Relaxed structures from a DFT study of Ta(HF)NF3 adsorbed on N-terminated ε-TaN(10-11)

They can include metastable forms and reference structures, such as a clean host or a free molecule. Learned potentials proposed many of the starting structures, and made any amorphous part.

A slab (F4HN49Ta49), relaxed in rev-vdW-DF2 with the first 56 atoms held:
103
Lattice="10.7408 0 0 0 10.4199 0 0 0 25" pbc="T T F"
N 3.712 1.023 6
N 9.083 3.628 6
N 3.712 6.233 6
N 9.083 8.838 6
Ta 5.541 0 6.553
Ta 0.17 2.605 6.553
Ta 5.541 5.21 6.553
Ta 0.17 7.815 6.553
Ta 2.224 0 6.961
N 7.594 0.559 6.961
Ta 7.594 2.605 6.961
N 2.224 3.164 6.961
Ta 2.224 5.21 6.961
N 7.594 5.769 6.961
Ta 7.594 7.815 6.961
N 2.224 8.374 6.961
Ta 9.648 0 7.369
Ta 4.277 2.605 7.369
Ta 9.648 5.21 7.369
Ta 4.277 7.815 7.369
N 0.735 1.023 7.922
N 6.106 3.628 7.922
N 0.735 6.233 7.922
N 6.106 8.838 7.922
N 5.292 1.023 8.447
N 10.662 3.628 8.447
N 5.292 6.233 8.447
N 10.662 8.838 8.447
Ta 7.12 0 9
Ta 1.75 2.605 9
Ta 7.12 5.21 9
Ta 1.75 7.815 9
Ta 3.803 0 9.408
N 9.174 0.559 9.408
Ta 9.174 2.605 9.408
N 3.803 3.164 9.408
Ta 3.803 5.21 9.408
N 9.174 5.769 9.408
Ta 9.174 7.815 9.408
N 3.803 8.374 9.408
Ta 0.486 0 9.816
Ta 5.857 2.605 9.816
Ta 0.486 5.21 9.816
Ta 5.857 7.815 9.816
N 2.315 1.023 10.369
N 7.685 3.628 10.369
N 2.315 6.233 10.369
N 7.685 8.838 10.369
N 6.872 1.023 10.894
N 1.501 3.628 10.894
N 6.872 6.233 10.894
N 1.501 8.838 10.894
Ta 8.7 0 11.447
Ta 3.33 2.605 11.447
Ta 8.7 5.21 11.447
Ta 3.33 7.815 11.447
N 5.377 3.166 11.844
Ta 0.024 7.799 11.849
N 0.009 0.551 11.856
Ta 0.015 2.594 11.855
Ta 5.386 5.204 11.859
N 0.017 5.758 11.863
N 5.378 8.365 11.858
Ta 5.393 10.407 11.863
Ta 7.425 2.606 12.269
Ta 2.073 5.215 12.274
Ta 7.438 7.813 12.26
Ta 2.072 10.418 12.268
N 3.909 1.02 12.812
N 9.264 3.629 12.801
N 3.895 6.232 12.809
N 9.277 8.831 12.788
N 8.41 0.993 13.342
N 8.42 6.22 13.32
N 3.018 3.588 13.368
N 3.05 8.83 13.359
Ta 10.333 0.012 13.93
Ta 4.95 2.615 13.898
Ta 10.349 5.231 13.938
Ta 4.965 7.811 13.935
Ta 1.444 2.588 14.248
N 1.608 0.584 14.29
N 6.982 3.207 14.306
Ta 6.891 5.226 14.259
N 1.628 5.801 14.326
Ta 1.492 7.813 14.267
N 7.003 8.381 14.316
Ta 6.894 10.374 14.258
Ta 3.669 0.013 14.648
Ta 9.078 2.649 14.605
Ta 9.095 7.847 14.595
Ta 3.683 5.209 14.675
N 5.397 6.18 15.132
N 10.716 3.588 15.166
N 0.003 8.79 15.152
N 5.453 0.998 15.258
N 4.234 3.545 15.796
F 3.308 0.626 16.628
Ta 4.836 2.109 16.835
F 6.546 2.689 17.38
F 5.493 0.196 18.379
F 4.015 2.24 18.59
H 4.919 0.59 19.025

A slab (F4HN49Ta49), relaxed in rev-vdW-DF2 with the first 56 atoms held:
103
Lattice="10.7408 0 0 0 10.4199 0 0 0 25" pbc="T T F"
N 3.712 1.023 6
N 9.083 3.628 6
N 3.712 6.233 6
N 9.083 8.838 6
Ta 5.541 0 6.553
Ta 0.17 2.605 6.553
Ta 5.541 5.21 6.553
Ta 0.17 7.815 6.553
Ta 2.224 0 6.961
N 7.594 0.559 6.961
Ta 7.594 2.605 6.961
N 2.224 3.164 6.961
Ta 2.224 5.21 6.961
N 7.594 5.769 6.961
Ta 7.594 7.815 6.961
N 2.224 8.374 6.961
Ta 9.648 0 7.369
Ta 4.277 2.605 7.369
Ta 9.648 5.21 7.369
Ta 4.277 7.815 7.369
N 0.735 1.023 7.922
N 6.106 3.628 7.922
N 0.735 6.233 7.922
N 6.106 8.838 7.922
N 5.292 1.023 8.447
N 10.662 3.628 8.447
N 5.292 6.233 8.447
N 10.662 8.838 8.447
Ta 7.12 0 9
Ta 1.75 2.605 9
Ta 7.12 5.21 9
Ta 1.75 7.815 9
Ta 3.803 0 9.408
N 9.174 0.559 9.408
Ta 9.174 2.605 9.408
N 3.803 3.164 9.408
Ta 3.803 5.21 9.408
N 9.174 5.769 9.408
Ta 9.174 7.815 9.408
N 3.803 8.374 9.408
Ta 0.486 0 9.816
Ta 5.857 2.605 9.816
Ta 0.486 5.21 9.816
Ta 5.857 7.815 9.816
N 2.315 1.023 10.369
N 7.685 3.628 10.369
N 2.315 6.233 10.369
N 7.685 8.838 10.369
N 6.872 1.023 10.894
N 1.501 3.628 10.894
N 6.872 6.233 10.894
N 1.501 8.838 10.894
Ta 8.7 0 11.447
Ta 3.33 2.605 11.447
Ta 8.7 5.21 11.447
Ta 3.33 7.815 11.447
N 5.377 3.167 11.842
Ta 0.024 7.799 11.849
N 0.009 0.551 11.855
Ta 0.014 2.594 11.854
Ta 5.386 5.205 11.859
N 0.018 5.758 11.863
N 5.377 8.363 11.861
Ta 5.392 10.405 11.86
Ta 2.072 -0.001 12.266
Ta 7.426 2.606 12.267
Ta 2.074 5.215 12.276
Ta 7.436 7.812 12.261
N 3.909 1.022 12.808
N 9.264 3.629 12.801
N 3.895 6.232 12.813
N 9.277 8.831 12.787
N 8.409 0.992 13.343
N 8.42 6.22 13.319
N 3.019 3.589 13.37
N 3.047 8.827 13.359
Ta 10.335 0.014 13.931
Ta 4.951 2.618 13.893
Ta 10.349 5.231 13.939
Ta 4.961 7.817 13.945
Ta 1.44 2.591 14.247
N 1.607 0.59 14.286
N 6.983 3.209 14.303
Ta 6.89 5.228 14.258
N 1.63 5.8 14.327
Ta 1.49 7.81 14.268
N 7.008 8.38 14.315
Ta 6.884 10.375 14.253
Ta 3.665 0.007 14.639
Ta 9.076 2.65 14.605
Ta 9.097 7.846 14.594
Ta 3.689 5.204 14.68
N 5.399 6.181 15.138
N 5.436 1.008 15.223
N 10.713 3.59 15.166
N 0.002 8.791 15.15
N 4.253 3.535 15.798
F 3.302 0.624 16.607
Ta 4.844 2.097 16.853
H 5.308 9.571 17.18
F 6.576 2.611 17.382
F 5.612 10.219 17.81
F 3.999 2.258 18.54

A slab (F4HN49Ta49), relaxed in rev-vdW-DF2 with the first 56 atoms held:
103
Lattice="10.7408 0 0 0 10.4199 0 0 0 25" pbc="T T F"
N 3.712 1.023 6
N 9.083 3.628 6
N 3.712 6.233 6
N 9.083 8.838 6
Ta 5.541 0 6.553
Ta 0.17 2.605 6.553
Ta 5.541 5.21 6.553
Ta 0.17 7.815 6.553
Ta 2.224 0 6.961
N 7.594 0.559 6.961
Ta 7.594 2.605 6.961
N 2.224 3.164 6.961
Ta 2.224 5.21 6.961
N 7.594 5.769 6.961
Ta 7.594 7.815 6.961
N 2.224 8.374 6.961
Ta 9.648 0 7.369
Ta 4.277 2.605 7.369
Ta 9.648 5.21 7.369
Ta 4.277 7.815 7.369
N 0.735 1.023 7.922
N 6.106 3.628 7.922
N 0.735 6.233 7.922
N 6.106 8.838 7.922
N 5.292 1.023 8.447
N 10.662 3.628 8.447
N 5.292 6.233 8.447
N 10.662 8.838 8.447
Ta 7.12 0 9
Ta 1.75 2.605 9
Ta 7.12 5.21 9
Ta 1.75 7.815 9
Ta 3.803 0 9.408
N 9.174 0.559 9.408
Ta 9.174 2.605 9.408
N 3.803 3.164 9.408
Ta 3.803 5.21 9.408
N 9.174 5.769 9.408
Ta 9.174 7.815 9.408
N 3.803 8.374 9.408
Ta 0.486 0 9.816
Ta 5.857 2.605 9.816
Ta 0.486 5.21 9.816
Ta 5.857 7.815 9.816
N 2.315 1.023 10.369
N 7.685 3.628 10.369
N 2.315 6.233 10.369
N 7.685 8.838 10.369
N 6.872 1.023 10.894
N 1.501 3.628 10.894
N 6.872 6.233 10.894
N 1.501 8.838 10.894
Ta 8.7 0 11.447
Ta 3.33 2.605 11.447
Ta 8.7 5.21 11.447
Ta 3.33 7.815 11.447
N 0.009 0.557 11.838
Ta 5.399 5.188 11.85
N 0.013 5.766 11.843
N 5.38 8.368 11.836
Ta 0.018 2.598 11.862
N 5.387 3.146 11.864
Ta 0.027 7.803 11.853
Ta 5.383 10.411 11.866
Ta 7.447 2.616 12.278
Ta 2.075 5.215 12.262
Ta 7.432 7.808 12.263
Ta 2.065 10.405 12.287
N 3.884 1.009 12.847
N 9.267 3.636 12.803
N 3.915 6.225 12.782
N 9.26 8.83 12.781
N 3.045 3.608 13.327
N 8.425 6.223 13.339
N 8.382 1.001 13.361
N 3.079 8.8 13.373
Ta 10.254 0.011 13.868
Ta 4.995 2.619 13.939
Ta 10.351 5.243 13.919
Ta 5.003 7.814 13.9
Ta 1.489 2.647 14.24
N 1.573 0.578 14.339
N 7.019 3.207 14.332
Ta 6.877 5.215 14.269
N 1.658 5.793 14.312
Ta 1.529 7.769 14.3
N 7.016 8.371 14.332
Ta 6.826 10.381 14.251
Ta 3.752 5.228 14.586
Ta 9.107 7.843 14.585
Ta 3.709 0.019 14.736
Ta 9.113 2.624 14.664
N 0.05 3.667 15.116
N 5.379 0.981 15.164
N 5.378 6.196 15.157
N 0.017 8.85 15.28
N 10.011 1.087 15.741
F 2.541 8.819 15.926
Ta 0.787 0.048 16.282
F 2.792 0.674 16.612
F 0.51 9.633 18.047
F 0.786 1.605 18.165
H 0.655 0.81 18.686

A slab (F4HN49Ta49), relaxed in rev-vdW-DF2 with the first 56 atoms held:
103
Lattice="10.7408 0 0 0 10.4199 0 0 0 25" pbc="T T F"
N 3.712 1.023 6
N 9.083 3.628 6
N 3.712 6.233 6
N 9.083 8.838 6
Ta 5.541 0 6.553
Ta 0.17 2.605 6.553
Ta 5.541 5.21 6.553
Ta 0.17 7.815 6.553
Ta 2.224 0 6.961
N 7.594 0.559 6.961
Ta 7.594 2.605 6.961
N 2.224 3.164 6.961
Ta 2.224 5.21 6.961
N 7.594 5.769 6.961
Ta 7.594 7.815 6.961
N 2.224 8.374 6.961
Ta 9.648 0 7.369
Ta 4.277 2.605 7.369
Ta 9.648 5.21 7.369
Ta 4.277 7.815 7.369
N 0.735 1.023 7.922
N 6.106 3.628 7.922
N 0.735 6.233 7.922
N 6.106 8.838 7.922
N 5.292 1.023 8.447
N 10.662 3.628 8.447
N 5.292 6.233 8.447
N 10.662 8.838 8.447
Ta 7.12 0 9
Ta 1.75 2.605 9
Ta 7.12 5.21 9
Ta 1.75 7.815 9
Ta 3.803 0 9.408
N 9.174 0.559 9.408
Ta 9.174 2.605 9.408
N 3.803 3.164 9.408
Ta 3.803 5.21 9.408
N 9.174 5.769 9.408
Ta 9.174 7.815 9.408
N 3.803 8.374 9.408
Ta 0.486 0 9.816
Ta 5.857 2.605 9.816
Ta 0.486 5.21 9.816
Ta 5.857 7.815 9.816
N 2.315 1.023 10.369
N 7.685 3.628 10.369
N 2.315 6.233 10.369
N 7.685 8.838 10.369
N 6.872 1.023 10.894
N 1.501 3.628 10.894
N 6.872 6.233 10.894
N 1.501 8.838 10.894
Ta 8.7 0 11.447
Ta 3.33 2.605 11.447
Ta 8.7 5.21 11.447
Ta 3.33 7.815 11.447
N 0.008 0.566 11.841
Ta 5.397 5.19 11.848
N 0.015 5.757 11.844
Ta 0.028 7.798 11.847
N 5.376 8.367 11.849
Ta 0.021 2.604 11.867
N 5.387 3.149 11.864
Ta 5.384 10.409 11.862
Ta 7.445 2.617 12.274
Ta 2.076 5.203 12.258
Ta 7.435 7.807 12.266
Ta 2.058 10.415 12.296
N 3.889 1.018 12.823
N 9.266 3.635 12.801
N 3.913 6.226 12.787
N 9.269 8.826 12.781
N 3.042 3.6 13.334
N 8.428 6.226 13.338
N 8.388 1.004 13.356
N 3.056 8.806 13.382
Ta 10.256 0.008 13.867
Ta 5 2.609 13.937
Ta 10.347 5.229 13.912
Ta 4.988 7.815 13.926
Ta 1.506 7.756 14.242
Ta 6.843 10.372 14.239
Ta 1.54 2.656 14.341
N 7.014 3.209 14.326
Ta 6.878 5.216 14.269
N 1.654 5.767 14.309
N 7.023 8.367 14.335
N 1.583 0.562 14.354
Ta 3.74 5.239 14.591
Ta 9.127 7.843 14.59
Ta 9.098 2.619 14.674
Ta 3.759 10.405 14.71
N 0.009 3.657 15.122
N 5.4 0.967 15.159
N 5.387 6.185 15.159
N 0.089 8.85 15.236
N 9.854 1.034 15.745
Ta 0.716 0.162 16.312
F 1.692 1.944 16.475
F 2.954 10.06 16.547
F 0.468 9.45 17.89
F 0.151 1.331 18.543
H 0.14 0.432 18.861

A slab (F4HN49Ta49), relaxed in rev-vdW-DF2 with the first 56 atoms held:
103
Lattice="10.7408 0 0 0 10.4199 0 0 0 25" pbc="T T F"
N 3.712 1.023 6
N 9.083 3.628 6
N 3.712 6.233 6
N 9.083 8.838 6
Ta 5.541 0 6.553
Ta 0.17 2.605 6.553
Ta 5.541 5.21 6.553
Ta 0.17 7.815 6.553
Ta 2.224 0 6.961
N 7.594 0.559 6.961
Ta 7.594 2.605 6.961
N 2.224 3.164 6.961
Ta 2.224 5.21 6.961
N 7.594 5.769 6.961
Ta 7.594 7.815 6.961
N 2.224 8.374 6.961
Ta 9.648 0 7.369
Ta 4.277 2.605 7.369
Ta 9.648 5.21 7.369
Ta 4.277 7.815 7.369
N 0.735 1.023 7.922
N 6.106 3.628 7.922
N 0.735 6.233 7.922
N 6.106 8.838 7.922
N 5.292 1.023 8.447
N 10.662 3.628 8.447
N 5.292 6.233 8.447
N 10.662 8.838 8.447
Ta 7.12 0 9
Ta 1.75 2.605 9
Ta 7.12 5.21 9
Ta 1.75 7.815 9
Ta 3.803 0 9.408
N 9.174 0.559 9.408
Ta 9.174 2.605 9.408
N 3.803 3.164 9.408
Ta 3.803 5.21 9.408
N 9.174 5.769 9.408
Ta 9.174 7.815 9.408
N 3.803 8.374 9.408
Ta 0.486 0 9.816
Ta 5.857 2.605 9.816
Ta 0.486 5.21 9.816
Ta 5.857 7.815 9.816
N 2.315 1.023 10.369
N 7.685 3.628 10.369
N 2.315 6.233 10.369
N 7.685 8.838 10.369
N 6.872 1.023 10.894
N 1.501 3.628 10.894
N 6.872 6.233 10.894
N 1.501 8.838 10.894
Ta 8.7 0 11.447
Ta 3.33 2.605 11.447
Ta 8.7 5.21 11.447
Ta 3.33 7.815 11.447
N 0.004 0.55 11.846
N 5.38 3.172 11.838
Ta 0.026 7.795 11.848
N 5.386 8.363 11.845
Ta 0.015 2.592 11.859
Ta 5.393 5.211 11.871
N 0.017 5.755 11.863
Ta 5.404 10.402 11.851
Ta 7.43 2.597 12.298
Ta 2.075 5.223 12.273
Ta 7.446 7.811 12.26
Ta 2.063 10.411 12.263
N 3.899 1.01 12.778
N 9.261 3.623 12.819
N 3.895 6.241 12.803
N 9.283 8.829 12.785
N 8.415 6.207 13.329
N 3.058 8.832 13.335
N 8.416 0.982 13.4
N 3.017 3.613 13.355
Ta 4.878 2.619 13.859
Ta 10.37 5.218 13.936
Ta 4.976 7.836 13.913
Ta 10.36 10.417 13.922
Ta 1.478 2.553 14.235
N 1.651 0.547 14.333
Ta 6.902 5.28 14.342
N 1.643 5.818 14.325
Ta 1.506 7.824 14.268
N 7.026 8.349 14.31
Ta 6.89 10.343 14.299
N 6.958 3.186 14.356
Ta 3.75 0.032 14.582
Ta 9.11 7.837 14.59
Ta 9.149 2.596 14.699
Ta 3.725 5.224 14.678
N 5.374 6.269 15.129
N 5.429 1.046 15.227
N 0.045 3.577 15.153
N 0.012 8.791 15.159
N 4.49 3.648 15.756
Ta 6.116 2.767 16.254
F 8.347 2.247 16.523
F 6.999 4.532 16.613
F 7.155 9.964 16.823
H 6.727 0.236 17.348
F 6.029 1.662 17.874
